Relaxed structures from a DFT study of the C vacancy at the Si core of the basal 30° Shockley partial in SiC (P63mc)

They can include metastable forms and reference structures, such as a clean host or a free molecule. Learned potentials proposed many of the starting structures, and made any amorphous part.

The defect in the perfect supercell (C447Si448, charge -1, net moment 1 μB), relaxed in r2SCAN:
895
Lattice="18.6574 -20.1532 -1.5388 18.6574 20.1532 1.5388 0 0 12.3107" pbc="T T T"
Si 17.807 -17.555 -0.038
C 17.741 -15.671 0.024
Si 21.274 -15.168 -0.022
Si 15.979 -15.09 0.008
C 21.304 -13.253 -0.007
C 15.978 -13.204 0.001
Si 14.208 -12.584 0
Si 19.538 -12.597 -0.002
Si 24.865 -12.605 -0.002
C 14.209 -10.69 0
C 19.543 -10.698 0.001
C 24.873 -10.707 -0.001
Si 10.66 -10.076 0
Si 15.989 -10.072 0
Si 21.319 -10.083 -0.001
Si 26.649 -10.081 0
C 10.661 -8.187 0
C 15.991 -8.182 0
C 21.323 -8.19 0
C 26.653 -8.191 0
Si 7.109 -7.561 0
Si 12.438 -7.555 0.001
Si 17.769 -7.556 0
Si 23.099 -7.561 0
Si 28.431 -7.558 0
C 7.112 -5.668 0
C 12.439 -5.66 0
C 17.77 -5.66 0
C 23.102 -5.665 0
C 28.434 -5.662 0
Si 5.334 -5.045 0
Si 10.662 -5.038 0
Si 15.993 -5.037 0
Si 21.325 -5.041 0
Si 26.657 -5.04 0
Si 31.992 -5.031 0
C 5.336 -3.159 0
C 10.663 -3.15 0
C 21.326 -3.151 0
C 26.659 -3.151 0
C 15.993 -3.148 0
C 31.997 -3.142 0
Si 3.557 -2.53 0
Si 8.884 -2.521 0
Si 14.216 -2.518 0
Si 19.549 -2.52 0
Si 24.882 -2.521 0
Si 30.221 -2.514 0
C 3.553 -0.64 0
C 8.884 -0.627 0
C 14.215 -0.623 0
C 19.548 -0.625 0
C 24.882 -0.626 0
C 30.224 -0.619 0
C 35.642 -0.543 0
Si 5.321 -0.009 0
Si 10.658 -0.001 0
Si 15.992 0 0
Si 21.326 -0.002 0
Si 26.661 -0.001 0
Si 32.008 0.011 0
C 18.65 -18.263 1.544
Si 20.42 -17.65 1.537
C 20.417 -15.75 1.544
C 15.095 -15.728 1.542
Si 18.647 -15.101 1.547
C 13.322 -13.22 1.539
C 18.654 -13.211 1.545
C 23.977 -13.236 1.536
Si 16.877 -12.589 1.539
Si 22.196 -12.614 1.531
C 11.547 -10.698 1.539
C 16.877 -10.693 1.54
C 22.206 -10.71 1.536
Si 13.324 -10.072 1.54
Si 18.656 -10.076 1.539
Si 23.982 -10.085 1.537
C 7.997 -8.192 1.539
C 13.325 -8.184 1.54
C 18.657 -8.185 1.539
C 23.987 -8.193 1.538
C 29.32 -8.188 1.539
Si 9.773 -7.558 1.539
Si 15.103 -7.554 1.539
Si 20.435 -7.559 1.538
Si 25.764 -7.561 1.539
C 9.775 -5.664 1.539
C 15.104 -5.659 1.539
C 20.436 -5.663 1.539
C 25.767 -5.665 1.539
C 31.101 -5.659 1.538
Si 7.998 -5.041 1.539
Si 13.327 -5.037 1.539
Si 18.659 -5.039 1.539
Si 23.991 -5.041 1.539
Si 29.324 -5.037 1.538
C 7.999 -3.154 1.539
C 23.992 -3.152 1.539
C 13.328 -3.148 1.539
C 18.66 -3.149 1.539
C 29.327 -3.148 1.538
Si 6.22 -2.524 1.539
Si 11.55 -2.519 1.539
Si 16.882 -2.518 1.539
Si 22.215 -2.521 1.539
Si 27.55 -2.519 1.538
Si 32.894 -2.504 1.535
C 6.219 -0.631 1.539
C 11.549 -0.624 1.539
C 16.881 -0.624 1.539
C 22.215 -0.626 1.539
C 27.551 -0.624 1.538
C 32.907 -0.609 1.532
Si 7.991 -0.004 1.538
Si 13.325 0 1.539
Si 18.659 -0.001 1.539
Si 23.993 -0.002 1.539
Si 29.331 0.002 1.537
Si 34.7 0.031 1.528
C 2.618 1.856 1.542
C 7.986 1.884 1.537
C 13.323 1.888 1.539
C 18.657 1.887 1.539
C 23.99 1.886 1.539
C 29.325 1.891 1.538
C 34.672 1.912 1.531
Si 4.388 2.502 1.523
Si 9.761 2.517 1.538
Si 15.1 2.519 1.539
Si 20.434 2.517 1.539
Si 25.769 2.517 1.539
Si 31.106 2.524 1.538
C 4.414 4.399 1.533
C 9.764 4.412 1.538
C 15.1 4.413 1.539
C 20.433 4.412 1.539
C 25.765 4.412 1.539
C 31.095 4.419 1.539
Si 7.982 5.032 1.537
Si 13.321 5.037 1.539
Si 18.655 5.036 1.539
Si 23.988 5.035 1.539
Si 29.32 5.039 1.539
C 7.988 6.922 1.538
C 13.323 6.926 1.539
C 18.655 6.924 1.539
C 23.987 6.923 1.539
C 29.316 6.928 1.539
Si 11.545 7.557 1.539
Si 16.878 7.556 1.539
Si 22.21 7.554 1.539
Si 27.541 7.557 1.539
C 22.211 9.447 1.539
C 11.548 9.452 1.539
C 16.879 9.45 1.539
C 27.54 9.451 1.539
Si 13.325 10.078 1.539
Si 18.657 10.073 1.539
Si 23.988 10.071 1.539
C 13.329 11.967 1.539
C 18.659 11.96 1.539
C 23.99 11.957 1.539
Si 15.107 12.601 1.539
Si 20.436 12.59 1.539
C 15.11 14.496 1.539
C 20.44 14.479 1.539
Si 18.665 15.111 1.539
C 18.68 16.992 1.539
Si 16.932 17.679 1.539
C 0.927 -0.686 1.584
Si 2.673 -0.019 1.558
Si 17.769 -17.633 3.073
C 17.762 -15.735 3.081
Si 15.99 -15.111 3.078
Si 21.31 -15.125 3.074
C 15.988 -13.22 3.078
C 21.316 -13.231 3.078
Si 14.213 -12.592 3.078
Si 19.542 -12.592 3.079
Si 24.866 -12.604 3.075
C 14.213 -10.696 3.078
C 19.544 -10.696 3.08
C 24.872 -10.706 3.077
Si 10.66 -10.076 3.078
Si 15.991 -10.073 3.078
Si 21.321 -10.082 3.077
Si 26.649 -10.081 3.077
C 10.661 -8.188 3.078
C 15.991 -8.184 3.078
C 21.324 -8.19 3.077
C 26.654 -8.191 3.078
Si 7.109 -7.561 3.078
Si 12.438 -7.555 3.078
Si 17.769 -7.556 3.078
Si 23.1 -7.561 3.077
Si 28.431 -7.558 3.077
C 7.112 -5.668 3.078
C 12.439 -5.66 3.078
C 17.77 -5.66 3.078
C 23.102 -5.664 3.078
C 28.434 -5.662 3.077
Si 5.334 -5.045 3.078
Si 10.662 -5.038 3.078
Si 15.993 -5.037 3.078
Si 21.325 -5.041 3.078
Si 26.657 -5.04 3.077
Si 31.992 -5.032 3.075
C 5.338 -3.16 3.079
C 10.663 -3.15 3.078
C 21.326 -3.151 3.078
C 26.659 -3.151 3.077
C 15.994 -3.148 3.078
C 31.997 -3.144 3.073
Si 3.561 -2.529 3.08
Si 8.885 -2.52 3.078
Si 14.216 -2.518 3.078
Si 19.549 -2.52 3.078
Si 24.882 -2.521 3.077
Si 30.22 -2.515 3.075
C 3.571 -0.642 3.09
C 8.884 -0.626 3.077
C 14.215 -0.623 3.078
C 19.548 -0.625 3.078
C 24.882 -0.626 3.077
C 30.222 -0.621 3.074
C 35.551 -0.619 3.079
Si 0.013 0.001 3.073
Si 5.331 -0.005 3.08
Si 10.658 -0.001 3.077
Si 15.992 0 3.078
Si 21.326 -0.002 3.078
Si 26.661 -0.001 3.077
Si 32.006 0.007 3.072
C 5.312 1.883 3.069
C 10.656 1.887 3.077
C 15.99 1.888 3.078
C 21.324 1.886 3.078
C 26.657 1.887 3.077
C 31.994 1.894 3.075
Si 7.088 2.514 3.073
Si 12.432 2.519 3.077
Si 17.767 2.518 3.078
Si 23.102 2.517 3.078
Si 28.436 2.519 3.077
Si 33.779 2.531 3.072
C 7.093 4.409 3.075
C 12.432 4.414 3.077
C 17.766 4.413 3.078
C 23.099 4.411 3.078
C 28.43 4.414 3.078
Si 5.308 5.025 3.07
Si 10.652 5.036 3.077
Si 15.988 5.037 3.078
Si 21.322 5.035 3.078
Si 26.654 5.036 3.078
Si 31.982 5.042 3.079
C 10.656 6.925 3.077
C 15.989 6.925 3.078
C 21.321 6.923 3.078
C 26.652 6.925 3.078
Si 8.877 7.553 3.077
Si 14.211 7.557 3.078
Si 19.544 7.555 3.078
Si 24.876 7.554 3.078
Si 30.205 7.56 3.078
C 8.882 9.45 3.077
C 19.545 9.448 3.078
C 24.876 9.448 3.078
C 14.214 9.452 3.078
Si 10.659 10.075 3.078
Si 15.991 10.076 3.078
Si 21.323 10.071 3.078
Si 26.653 10.074 3.078
C 15.993 11.964 3.077
C 21.325 11.957 3.078
Si 12.44 12.599 3.077
Si 17.771 12.595 3.077
Si 23.102 12.589 3.078
C 17.774 14.486 3.077
C 23.107 14.479 3.078
Si 16.005 15.128 3.073
Si 21.33 15.103 3.078
C 16.014 17.023 3.068
C 21.338 16.981 3.08
Si 19.562 17.609 3.09
C 18.653 -18.264 4.617
Si 20.429 -17.641 4.616
C 15.1 -15.734 4.617
C 20.427 -15.743 4.617
Si 18.652 -15.116 4.617
C 13.324 -13.223 4.617
C 18.654 -13.223 4.617
C 23.981 -13.232 4.617
Si 16.878 -12.592 4.617
Si 22.204 -12.603 4.617
C 11.548 -10.699 4.617
C 16.879 -10.695 4.617
C 22.208 -10.705 4.617
Si 13.325 -10.075 4.617
Si 18.656 -10.074 4.617
Si 23.985 -10.083 4.617
C 7.997 -8.191 4.617
C 13.326 -8.185 4.617
C 18.657 -8.184 4.617
C 23.989 -8.192 4.617
C 29.32 -8.188 4.616
Si 9.773 -7.558 4.617
Si 15.103 -7.554 4.617
Si 20.435 -7.559 4.617
Si 25.765 -7.56 4.617
C 9.775 -5.663 4.617
C 15.104 -5.659 4.617
C 20.436 -5.663 4.617
C 25.768 -5.664 4.617
C 31.101 -5.66 4.615
Si 7.998 -5.041 4.617
Si 13.327 -5.037 4.617
Si 18.659 -5.039 4.617
Si 23.991 -5.041 4.617
Si 29.324 -5.037 4.616
C 7.999 -3.153 4.617
C 23.992 -3.151 4.616
C 13.328 -3.148 4.617
C 18.66 -3.149 4.617
C 29.327 -3.148 4.615
Si 6.221 -2.522 4.617
Si 11.55 -2.518 4.617
Si 16.882 -2.518 4.617
Si 22.215 -2.521 4.617
Si 27.55 -2.519 4.616
Si 32.883 -2.514 4.616
C 0.893 -0.627 4.62
C 6.224 -0.629 4.618
C 11.55 -0.624 4.616
C 16.881 -0.624 4.617
C 22.215 -0.626 4.617
C 27.55 -0.624 4.615
C 32.882 -0.621 4.616
Si 2.669 -0.006 4.617
Si 7.995 -0.002 4.617
Si 13.325 0 4.616
Si 18.659 -0.001 4.617
Si 23.993 -0.003 4.616
Si 29.331 0.001 4.614
Si 34.661 0.006 4.614
C 2.66 1.881 4.62
C 7.988 1.886 4.614
C 13.323 1.889 4.616
C 18.657 1.887 4.617
C 23.991 1.886 4.616
C 29.324 1.889 4.615
C 34.649 1.894 4.617
Si 4.43 2.511 4.614
Si 9.763 2.518 4.615
Si 15.1 2.519 4.617
Si 20.434 2.517 4.617
Si 25.769 2.517 4.616
Si 31.104 2.521 4.614
C 4.432 4.408 4.616
C 9.764 4.413 4.616
C 15.099 4.414 4.617
C 20.433 4.412 4.616
C 25.765 4.412 4.616
C 31.093 4.417 4.617
Si 7.983 5.032 4.614
Si 13.32 5.037 4.617
Si 18.655 5.036 4.616
Si 23.988 5.035 4.616
Si 29.319 5.038 4.617
C 7.988 6.923 4.615
C 13.322 6.926 4.617
C 18.655 6.924 4.616
C 23.987 6.923 4.617
C 29.316 6.927 4.617
Si 11.544 7.556 4.617
Si 16.878 7.556 4.617
Si 22.21 7.554 4.617
Si 27.541 7.556 4.617
C 22.211 9.447 4.617
C 11.548 9.452 4.617
C 16.879 9.45 4.616
C 27.541 9.451 4.617
Si 13.325 10.077 4.616
Si 18.657 10.073 4.616
Si 23.988 10.072 4.617
C 13.328 11.967 4.616
C 18.658 11.96 4.617
C 23.99 11.958 4.617
Si 15.107 12.601 4.614
Si 20.436 12.59 4.617
C 15.111 14.497 4.612
C 20.438 14.481 4.617
Si 18.66 15.107 4.62
C 18.66 16.985 4.623
Si 16.893 17.641 4.616
Si 17.769 -17.633 6.16
C 17.762 -15.735 6.152
Si 15.99 -15.111 6.155
Si 21.31 -15.125 6.159
C 15.988 -13.22 6.155
C 21.316 -13.231 6.155
Si 14.213 -12.592 6.155
Si 19.542 -12.592 6.154
Si 24.866 -12.604 6.158
C 14.213 -10.696 6.155
C 19.544 -10.696 6.154
C 24.872 -10.706 6.156
Si 10.66 -10.076 6.155
Si 15.991 -10.073 6.155
Si 21.321 -10.082 6.157
Si 26.649 -10.081 6.156
C 10.661 -8.188 6.155
C 15.991 -8.184 6.155
C 21.324 -8.19 6.156
C 26.654 -8.191 6.155
Si 7.108 -7.56 6.155
Si 12.438 -7.555 6.155
Si 17.769 -7.556 6.155
Si 23.1 -7.561 6.156
Si 28.431 -7.558 6.155
C 7.11 -5.666 6.155
C 12.439 -5.66 6.155
C 17.77 -5.66 6.155
C 23.102 -5.664 6.155
C 28.435 -5.662 6.155
Si 5.332 -5.042 6.155
Si 10.662 -5.038 6.155
Si 15.993 -5.037 6.155
Si 21.325 -5.041 6.155
Si 26.658 -5.04 6.155
Si 31.99 -5.035 6.155
C 5.334 -3.156 6.155
C 10.663 -3.15 6.155
C 21.326 -3.151 6.155
C 26.66 -3.151 6.155
C 15.994 -3.148 6.155
C 31.992 -3.147 6.155
Si 3.556 -2.524 6.155
Si 8.886 -2.52 6.155
Si 14.216 -2.518 6.155
Si 19.549 -2.52 6.155
Si 24.883 -2.521 6.155
Si 30.216 -2.517 6.155
C 3.558 -0.632 6.155
C 8.887 -0.625 6.155
C 14.215 -0.623 6.155
C 19.548 -0.625 6.155
C 24.883 -0.626 6.155
C 30.215 -0.623 6.155
C 35.543 -0.622 6.155
Si 0.006 0.003 6.155
Si 5.331 -0.005 6.155
Si 10.659 0 6.155
Si 15.992 0 6.155
Si 21.326 -0.002 6.155
Si 26.662 -0.002 6.155
Si 31.995 0.003 6.155
C 5.326 1.884 6.155
C 10.655 1.888 6.155
C 15.99 1.888 6.155
C 21.324 1.886 6.155
C 26.658 1.887 6.155
C 31.987 1.891 6.155
Si 7.098 2.515 6.155
Si 12.432 2.519 6.155
Si 17.767 2.518 6.155
Si 23.102 2.517 6.155
Si 28.436 2.519 6.155
Si 33.765 2.524 6.155
C 7.099 4.41 6.155
C 12.432 4.414 6.155
C 17.766 4.413 6.155
C 23.099 4.411 6.155
C 28.429 4.414 6.155
Si 5.318 5.03 6.155
Si 10.652 5.036 6.155
Si 15.988 5.037 6.155
Si 21.322 5.035 6.155
Si 26.654 5.036 6.155
Si 31.984 5.04 6.155
C 10.655 6.925 6.155
C 15.989 6.925 6.155
C 21.321 6.923 6.155
C 26.652 6.924 6.155
Si 8.876 7.553 6.155
Si 14.211 7.557 6.155
Si 19.544 7.555 6.155
Si 24.876 7.554 6.155
Si 30.206 7.559 6.155
C 8.881 9.45 6.155
C 19.545 9.448 6.155
C 24.876 9.448 6.156
C 14.213 9.452 6.155
Si 10.658 10.075 6.155
Si 15.99 10.076 6.155
Si 21.323 10.072 6.155
Si 26.653 10.074 6.155
C 15.992 11.964 6.155
C 21.324 11.958 6.156
Si 12.44 12.598 6.155
Si 17.77 12.593 6.156
Si 23.101 12.591 6.155
C 17.771 14.483 6.157
C 23.102 14.484 6.155
Si 15.998 15.118 6.155
Si 21.324 15.109 6.155
C 15.999 17.005 6.155
C 21.326 16.994 6.157
Si 19.55 17.632 6.154
C 18.65 -18.263 7.689
Si 20.42 -17.65 7.696
C 20.417 -15.75 7.689
C 15.095 -15.728 7.691
Si 18.647 -15.101 7.686
C 13.322 -13.22 7.694
C 18.654 -13.212 7.688
C 23.977 -13.236 7.698
Si 16.877 -12.589 7.694
Si 22.196 -12.614 7.702
C 11.547 -10.698 7.694
C 16.877 -10.693 7.694
C 22.206 -10.71 7.697
Si 13.324 -10.072 7.693
Si 18.656 -10.076 7.694
Si 23.982 -10.085 7.696
C 7.997 -8.191 7.694
C 13.325 -8.184 7.693
C 18.657 -8.185 7.694
C 23.988 -8.193 7.694
C 29.32 -8.188 7.694
Si 9.773 -7.558 7.694
Si 15.103 -7.554 7.694
Si 20.435 -7.559 7.695
Si 25.765 -7.561 7.694
C 9.775 -5.663 7.694
C 15.104 -5.659 7.694
C 20.436 -5.663 7.694
C 25.768 -5.665 7.694
C 31.101 -5.66 7.696
Si 7.998 -5.041 7.694
Si 13.327 -5.037 7.694
Si 18.659 -5.039 7.694
Si 23.991 -5.041 7.694
Si 29.324 -5.037 7.695
C 8 -3.153 7.694
C 23.992 -3.152 7.694
C 13.328 -3.148 7.694
C 18.66 -3.149 7.694
C 29.327 -3.148 7.696
Si 6.221 -2.522 7.694
Si 11.55 -2.518 7.694
Si 16.882 -2.518 7.694
Si 22.215 -2.521 7.694
Si 27.55 -2.519 7.695
Si 32.883 -2.514 7.695
C 0.893 -0.627 7.691
C 6.224 -0.629 7.693
C 11.55 -0.624 7.694
C 16.881 -0.624 7.694
C 22.215 -0.626 7.694
C 27.55 -0.624 7.695
C 32.882 -0.621 7.695
Si 2.669 -0.006 7.693
Si 7.995 -0.002 7.694
Si 13.325 0 7.694
Si 18.659 -0.001 7.694
Si 23.993 -0.003 7.694
Si 29.331 0.001 7.696
Si 34.661 0.006 7.697
C 2.66 1.881 7.69
C 7.988 1.886 7.697
C 13.323 1.889 7.694
C 18.657 1.887 7.694
C 23.991 1.886 7.694
C 29.324 1.889 7.695
C 34.649 1.894 7.694
Si 4.431 2.511 7.696
Si 9.763 2.518 7.696
Si 15.1 2.519 7.694
Si 20.434 2.517 7.694
Si 25.769 2.517 7.694
Si 31.104 2.521 7.697
C 4.432 4.408 7.695
C 9.764 4.413 7.695
C 15.099 4.414 7.694
C 20.433 4.412 7.694
C 25.765 4.412 7.694
C 31.093 4.417 7.694
Si 7.983 5.032 7.697
Si 13.32 5.037 7.694
Si 18.655 5.036 7.694
Si 23.988 5.035 7.694
Si 29.319 5.038 7.694
C 7.988 6.923 7.696
C 13.322 6.926 7.694
C 18.655 6.924 7.694
C 23.987 6.923 7.694
C 29.316 6.927 7.694
Si 11.544 7.556 7.694
Si 16.878 7.557 7.694
Si 22.21 7.554 7.694
Si 27.541 7.556 7.694
C 22.211 9.447 7.694
C 11.547 9.451 7.694
C 16.879 9.451 7.694
C 27.541 9.451 7.694
Si 13.324 10.077 7.694
Si 18.657 10.073 7.694
Si 23.988 10.072 7.694
C 13.327 11.966 7.694
C 18.658 11.958 7.694
C 23.989 11.96 7.694
Si 15.105 12.598 7.694
Si 20.435 12.591 7.694
C 15.107 14.492 7.694
C 20.436 14.483 7.694
Si 18.66 15.112 7.694
C 18.662 16.999 7.694
Si 16.888 17.638 7.694
C 17.742 -15.671 9.209
Si 15.979 -15.091 9.225
C 21.304 -13.253 9.24
C 15.978 -13.204 9.232
Si 14.208 -12.584 9.233
Si 19.538 -12.597 9.235
Si 24.865 -12.605 9.235
C 14.209 -10.69 9.233
C 19.543 -10.698 9.233
C 24.873 -10.707 9.234
Si 10.66 -10.076 9.233
Si 15.989 -10.072 9.233
Si 21.319 -10.083 9.234
Si 26.649 -10.081 9.233
C 10.661 -8.187 9.233
C 15.991 -8.182 9.233
C 21.323 -8.19 9.233
C 26.653 -8.191 9.233
Si 7.109 -7.561 9.233
Si 12.438 -7.555 9.233
Si 17.769 -7.556 9.233
Si 23.099 -7.561 9.233
Si 28.431 -7.558 9.233
C 7.112 -5.668 9.232
C 12.439 -5.66 9.233
C 17.77 -5.66 9.233
C 23.102 -5.665 9.233
C 28.434 -5.662 9.234
Si 5.334 -5.045 9.233
Si 10.662 -5.038 9.233
Si 15.993 -5.037 9.233
Si 21.325 -5.041 9.233
Si 26.657 -5.04 9.233
Si 31.992 -5.032 9.236
C 5.338 -3.16 9.231
C 10.663 -3.15 9.233
C 21.326 -3.151 9.233
C 26.659 -3.151 9.233
C 15.993 -3.148 9.233
C 31.997 -3.144 9.238
Si 3.561 -2.529 9.23
Si 8.885 -2.52 9.233
Si 14.216 -2.518 9.233
Si 19.549 -2.52 9.233
Si 24.882 -2.521 9.233
Si 30.22 -2.515 9.235
C 3.571 -0.642 9.22
C 8.884 -0.626 9.234
C 14.215 -0.623 9.233
C 19.548 -0.625 9.233
C 24.882 -0.626 9.233
C 30.222 -0.621 9.236
C 35.551 -0.619 9.232
Si 0.014 0.001 9.238
Si 5.331 -0.005 9.231
Si 10.658 -0.001 9.234
Si 15.992 0 9.233
Si 21.326 -0.002 9.233
Si 26.661 -0.001 9.234
Si 32.006 0.007 9.239
C 5.312 1.883 9.241
C 10.656 1.888 9.234
C 15.99 1.888 9.233
C 21.324 1.886 9.233
C 26.657 1.887 9.233
C 31.995 1.894 9.236
Si 7.089 2.514 9.238
Si 12.432 2.519 9.234
Si 17.767 2.518 9.233
Si 23.102 2.517 9.233
Si 28.436 2.519 9.234
Si 33.779 2.531 9.239
C 7.093 4.409 9.236
C 12.432 4.414 9.233
C 17.766 4.413 9.233
C 23.099 4.411 9.233
C 28.43 4.414 9.233
Si 5.308 5.025 9.241
Si 10.652 5.036 9.234
Si 15.988 5.037 9.233
Si 21.322 5.035 9.233
Si 26.654 5.036 9.233
Si 31.982 5.042 9.232
C 10.656 6.925 9.234
C 15.989 6.925 9.233
C 21.321 6.923 9.233
C 26.652 6.925 9.233
Si 8.877 7.553 9.234
Si 14.211 7.557 9.233
Si 19.544 7.555 9.233
Si 24.876 7.554 9.233
Si 30.205 7.56 9.232
C 8.882 9.45 9.233
C 19.545 9.448 9.233
C 24.876 9.448 9.232
C 14.213 9.452 9.233
Si 10.659 10.075 9.233
Si 15.99 10.076 9.233
Si 21.323 10.072 9.233
Si 26.653 10.074 9.233
C 15.992 11.964 9.234
C 21.324 11.958 9.232
Si 12.44 12.598 9.234
Si 17.77 12.593 9.232
Si 23.101 12.591 9.233
C 17.771 14.483 9.231
C 23.102 14.484 9.233
Si 15.998 15.118 9.233
Si 21.324 15.109 9.233
C 15.999 17.005 9.234
C 21.326 16.994 9.232
Si 19.55 17.632 9.234
Si 17.809 -17.555 9.272
Si 21.274 -15.168 9.255
C 0.928 -0.686 10.727
Si 20.129 -17.898 10.771
C 20.354 -15.826 10.772
C 15.103 -15.722 10.772
Si 18.633 -15.108 10.772
C 13.321 -13.218 10.772
C 18.645 -13.211 10.772
C 23.976 -13.237 10.772
Si 16.873 -12.585 10.772
Si 22.194 -12.615 10.772
C 11.546 -10.697 10.772
C 16.875 -10.689 10.772
C 22.205 -10.711 10.772
Si 13.323 -10.07 10.772
Si 18.655 -10.076 10.772
Si 23.982 -10.086 10.772
C 7.997 -8.191 10.772
C 13.325 -8.182 10.772
C 18.657 -8.185 10.772
C 23.987 -8.193 10.772
C 29.32 -8.188 10.772
Si 9.773 -7.558 10.772
Si 15.103 -7.554 10.772
Si 20.434 -7.559 10.772
Si 25.764 -7.561 10.772
C 9.775 -5.663 10.772
C 15.104 -5.659 10.772
C 20.436 -5.663 10.772
C 25.767 -5.665 10.772
C 31.101 -5.659 10.773
Si 7.998 -5.041 10.772
Si 13.327 -5.037 10.772
Si 18.659 -5.039 10.772
Si 23.991 -5.041 10.772
Si 29.324 -5.037 10.772
C 7.999 -3.154 10.772
C 23.992 -3.152 10.772
C 13.328 -3.148 10.772
C 18.66 -3.149 10.772
C 29.327 -3.148 10.773
Si 6.22 -2.524 10.772
Si 11.55 -2.519 10.772
Si 16.882 -2.518 10.772
Si 22.215 -2.521 10.772
Si 27.55 -2.519 10.772
Si 32.895 -2.504 10.776
C 6.219 -0.631 10.772
C 11.549 -0.624 10.772
C 16.881 -0.624 10.772
C 22.215 -0.626 10.772
C 27.551 -0.624 10.772
C 32.907 -0.609 10.779
Si 2.674 -0.019 10.752
Si 7.991 -0.004 10.773
Si 13.325 0 10.772
Si 18.659 -0.001 10.772
Si 23.993 -0.002 10.772
Si 29.331 0.002 10.773
Si 34.701 0.031 10.783
C 2.619 1.855 10.768
C 7.986 1.884 10.774
C 13.323 1.888 10.772
C 18.657 1.887 10.772
C 23.99 1.886 10.772
C 29.325 1.891 10.772
C 34.673 1.912 10.78
Si 4.388 2.502 10.787
Si 9.761 2.517 10.773
Si 15.1 2.519 10.772
Si 20.434 2.517 10.772
Si 25.769 2.518 10.772
Si 31.106 2.524 10.773
C 4.414 4.399 10.778
C 9.764 4.412 10.773
C 15.1 4.414 10.772
C 20.433 4.412 10.772
C 25.765 4.412 10.772
C 31.095 4.419 10.772
Si 7.981 5.032 10.774
Si 13.321 5.037 10.772
Si 18.655 5.036 10.772
Si 23.988 5.035 10.772
Si 29.32 5.039 10.772
C 7.988 6.922 10.773
C 13.323 6.926 10.772
C 18.655 6.924 10.772
C 23.987 6.923 10.772
C 29.316 6.928 10.772
Si 11.545 7.557 10.772
Si 16.878 7.556 10.772
Si 22.21 7.554 10.772
Si 27.541 7.557 10.772
C 22.211 9.447 10.771
C 11.548 9.452 10.772
C 16.879 9.45 10.772
C 27.54 9.451 10.771
Si 13.325 10.078 10.772
Si 18.657 10.073 10.772
Si 23.988 10.072 10.771
C 13.329 11.967 10.772
C 18.658 11.96 10.772
C 23.99 11.958 10.771
Si 15.107 12.601 10.774
Si 20.436 12.59 10.771
C 15.111 14.497 10.776
C 20.438 14.481 10.771
Si 18.66 15.107 10.768
C 18.66 16.985 10.765
Si 16.893 17.641 10.772
Si 0.224 0.055 12.311
C 5.309 1.876 12.311
C 10.656 1.887 12.311
C 15.99 1.888 12.311
C 21.324 1.886 12.311
C 26.657 1.888 12.311
C 31.995 1.899 12.311
Si 7.084 2.512 12.311
Si 12.432 2.519 12.311
Si 17.767 2.518 12.311
Si 23.102 2.517 12.311
Si 28.436 2.52 12.311
Si 33.78 2.535 12.311
C 7.091 4.408 12.311
C 12.432 4.413 12.311
C 17.766 4.412 12.311
C 23.099 4.411 12.311
C 28.43 4.415 12.311
Si 5.305 5.023 12.311
Si 10.652 5.036 12.311
Si 15.988 5.037 12.311
Si 21.322 5.035 12.311
Si 26.654 5.036 12.311
Si 31.985 5.044 12.311
C 10.656 6.925 12.311
C 15.989 6.925 12.311
C 21.321 6.923 12.31
C 26.652 6.925 12.311
Si 8.877 7.553 12.311
Si 14.211 7.557 12.311
Si 19.544 7.555 12.311
Si 24.876 7.554 12.31
Si 30.204 7.56 12.311
C 8.882 9.45 12.311
C 19.545 9.448 12.311
C 24.876 9.448 12.31
C 14.214 9.452 12.311
Si 10.659 10.075 12.311
Si 15.991 10.076 12.311
Si 21.323 10.071 12.31
Si 26.653 10.074 12.311
C 15.993 11.964 12.311
C 21.325 11.957 12.31
Si 12.44 12.599 12.311
Si 17.771 12.595 12.311
Si 23.102 12.589 12.31
C 17.774 14.486 12.311
C 23.107 14.479 12.31
Si 16.005 15.129 12.316
Si 21.33 15.103 12.31
C 16.014 17.023 12.32
C 21.338 16.981 12.308
Si 19.562 17.609 12.298
